Relaxed surfaces of TiNb2C2 (C2/c)

Miller indices refer to the conventional cell with roughly a = 5.4 Å, b = 9.5 Å, c = 5.4 Å, beta = 108.8°. A slab's termination, or an adsorbate's site, needn't be the most stable one. Unless it was free, the lattice is the bulk crystal's, which may come from another functional.

A (11-1) slab (8 C, 8 Nb and 4 Ti atoms), relaxed in RPBE:
20
Lattice="5.4616 0 0 1.8051 6.0189 0 0 0 21.3216" pbc="T T F"
Ti 4.635 1.077 7.531
Nb 5.539 4.074 7.527
C 0.912 2.185 7.906
C 1.831 5.198 7.856
Nb 1.764 0.289 8.643
Nb 2.707 3.287 8.619
C 3.681 1.366 9.325
C 4.567 4.358 9.357
Ti 5.386 2.483 9.988
Nb 6.306 5.494 9.973
Nb 2.87 1.599 11.348
Ti 3.79 4.61 11.333
C 4.609 2.735 11.964
C 5.495 5.726 11.997
Nb 5.607 0.785 12.679
Nb 6.47 3.806 12.702
C 2.802 4.907 13.416
C 1.884 1.895 13.466
Nb 3.637 3.018 13.795
Ti 4.541 6.015 13.79

A (11-1) slab with Cl added as an adsorbate (8 C, 1 Cl, 8 Nb and 4 Ti atoms), relaxed in RPBE with the first 10 atoms held:
21
Lattice="5.4616 0 0 1.8051 6.0189 0 0 0 21.3216" pbc="T T F"
Ti 4.635 1.077 6.281
Nb 5.539 4.074 6.277
C 1.831 5.198 6.606
C 0.912 2.185 6.656
Nb 1.764 0.289 7.393
Nb 2.707 3.287 7.369
C 3.681 1.366 8.075
C 4.567 4.358 8.107
Ti 5.386 2.483 8.738
Nb 6.306 5.494 8.723
Nb 2.882 1.593 10.101
Ti 3.806 4.601 10.091
C 4.615 2.732 10.733
C 5.506 5.721 10.764
Nb 5.632 0.788 11.376
Nb 6.51 3.778 11.399
C 2.83 4.907 12.106
C 1.897 1.885 12.204
Ti 2.724 0.002 12.553
Nb 3.628 3.024 12.567
Cl 5.44 4.187 14.026
